Relaxed structures from a DFT study of cyclo[C(CO)CCHCHCH] adsorbed on Pt(111)

They can include metastable forms and reference structures, such as a clean host or a free molecule. Learned potentials proposed many of the starting structures, and made any amorphous part.

A slab (C6H3OPt76), relaxed in rev-vdW-DF2 with the first 38 atoms held:
86
Lattice="12.1874 0 0 -6.0937 10.5546 0 0 0 22.5" pbc="T T F"
Pt 0 0 6
Pt 4.811 0.555 6
Pt 9.622 1.111 6
Pt 2.245 1.667 6
Pt 7.056 2.222 6
Pt -0.321 2.777 6
Pt 4.49 3.333 6
Pt 9.301 3.889 6
Pt 1.924 4.444 6
Pt 6.735 5 6
Pt -0.641 5.555 6
Pt 4.169 6.111 6
Pt -3.207 6.666 6
Pt 1.604 7.222 6
Pt 6.414 7.777 6
Pt -0.962 8.333 6
Pt 3.849 8.888 6
Pt -3.528 9.444 6
Pt 1.283 9.999 6
Pt 3.207 0.37 8.283
Pt 8.018 0.926 8.283
Pt 0.641 1.481 8.283
Pt 5.452 2.037 8.283
Pt 10.263 2.592 8.283
Pt 2.886 3.148 8.283
Pt 7.697 3.703 8.283
Pt 0.321 4.259 8.283
Pt 5.132 4.814 8.283
Pt -2.245 5.37 8.283
Pt 2.566 5.925 8.283
Pt 7.377 6.481 8.283
Pt 0 7.036 8.283
Pt 4.811 7.592 8.283
Pt -2.566 8.147 8.283
Pt 2.245 8.703 8.283
Pt -5.132 9.258 8.283
Pt -0.321 9.814 8.283
Pt 4.49 10.369 8.283
Pt 6.419 0.751 10.531
Pt 8.662 2.417 10.536
Pt 8.342 5.179 10.527
Pt 5.777 6.303 10.537
Pt -1.593 6.847 10.521
Pt 3.216 7.42 10.536
Pt -4.165 7.968 10.529
Pt 0.648 8.526 10.53
Pt 5.465 9.097 10.531
Pt -1.923 9.63 10.532
Pt 2.9 10.205 10.536
Pt 1.624 0.21 10.581
Pt 11.247 1.33 10.586
Pt 3.848 1.867 10.571
Pt 1.289 2.955 10.582
Pt 6.066 3.525 10.581
Pt -1.26 4.062 10.569
Pt 3.527 4.629 10.582
Pt 0.988 5.732 10.561
Pt 4.861 0.538 12.801
Pt 9.634 1.136 12.844
Pt 7.096 2.234 12.836
Pt 9.299 3.917 12.835
Pt 6.768 5.041 12.842
Pt -0.67 5.625 12.821
Pt 4.193 6.179 12.83
Pt -3.198 6.673 12.822
Pt 1.614 7.293 12.834
Pt 6.429 7.793 12.833
Pt -0.946 8.353 12.832
Pt 3.858 8.926 12.83
Pt -3.511 9.395 12.841
Pt 1.307 10.027 12.832
Pt 6.078 10.536 12.847
Pt 2.242 1.526 12.908
Pt 4.588 3.401 12.943
Pt 1.877 4.551 12.867
Pt -0.332 2.797 13.02
C 2.64 2.756 14.38
C 0.224 3.379 14.883
C 1.677 3.741 14.875
C 3.935 3.077 14.984
H 4.621 2.283 15.297
O -0.529 3.454 15.815
C 2.385 4.592 15.839
C 3.702 4.228 15.866
H 1.914 5.397 16.4
H 4.479 4.694 16.469

A slab (C6H3OPt76), relaxed in rev-vdW-DF2 with the first 38 atoms held:
86
Lattice="12.1874 0 0 -6.0937 10.5546 0 0 0 22.5" pbc="T T F"
Pt 0 0 6
Pt 4.811 0.555 6
Pt 9.622 1.111 6
Pt 2.245 1.667 6
Pt 7.056 2.222 6
Pt -0.321 2.777 6
Pt 4.49 3.333 6
Pt 9.301 3.889 6
Pt 1.924 4.444 6
Pt 6.735 5 6
Pt -0.641 5.555 6
Pt 4.169 6.111 6
Pt -3.207 6.666 6
Pt 1.604 7.222 6
Pt 6.414 7.777 6
Pt -0.962 8.333 6
Pt 3.849 8.888 6
Pt -3.528 9.444 6
Pt 1.283 9.999 6
Pt 3.207 0.37 8.283
Pt 8.018 0.926 8.283
Pt 0.641 1.481 8.283
Pt 5.452 2.037 8.283
Pt 10.263 2.592 8.283
Pt 2.886 3.148 8.283
Pt 7.697 3.703 8.283
Pt 0.321 4.259 8.283
Pt 5.132 4.814 8.283
Pt -2.245 5.37 8.283
Pt 2.566 5.925 8.283
Pt 7.377 6.481 8.283
Pt 0 7.036 8.283
Pt 4.811 7.592 8.283
Pt -2.566 8.147 8.283
Pt 2.245 8.703 8.283
Pt -5.132 9.258 8.283
Pt -0.321 9.814 8.283
Pt 4.49 10.369 8.283
Pt 1.591 0.178 10.538
Pt 6.396 0.732 10.516
Pt 3.816 1.858 10.534
Pt 3.521 4.624 10.53
Pt 0.958 5.737 10.529
Pt 3.23 7.391 10.521
Pt 0.637 8.508 10.529
Pt 5.478 9.059 10.537
Pt -1.946 9.626 10.533
Pt 2.892 10.167 10.515
Pt 11.233 1.315 10.589
Pt 8.657 2.399 10.552
Pt 1.229 2.962 10.596
Pt 6.093 3.532 10.567
Pt -1.304 4.062 10.565
Pt 8.346 5.174 10.616
Pt 5.807 6.266 10.588
Pt -1.617 6.838 10.551
Pt -4.144 7.92 10.62
Pt 4.758 0.555 12.823
Pt 9.606 0.986 12.811
Pt 6.943 2.131 12.811
Pt 4.44 3.317 12.83
Pt 1.958 4.454 12.835
Pt -0.535 5.594 12.782
Pt 4.165 6.117 12.843
Pt 1.645 7.242 12.818
Pt -0.946 8.38 12.802
Pt 3.853 8.866 12.825
Pt 1.267 9.98 12.821
Pt 12.171 0.02 12.859
Pt 2.189 1.69 12.854
Pt 9.182 3.696 12.863
Pt 6.379 7.808 12.868
Pt -3.571 9.519 12.856
Pt 6.666 5.005 13.024
Pt -3.219 6.825 13.005
Pt -0.362 2.849 13.11
C -2.574 5.612 14.421
C -1.165 5.256 14.726
C 8.781 4.484 14.815
C 7.281 4.612 14.895
C 9.64 3.345 15.033
C -1.126 3.76 14.962
H 9.306 2.388 15.433
H -0.576 5.908 15.383
H -0.428 3.357 15.706
O 6.603 4.487 15.876
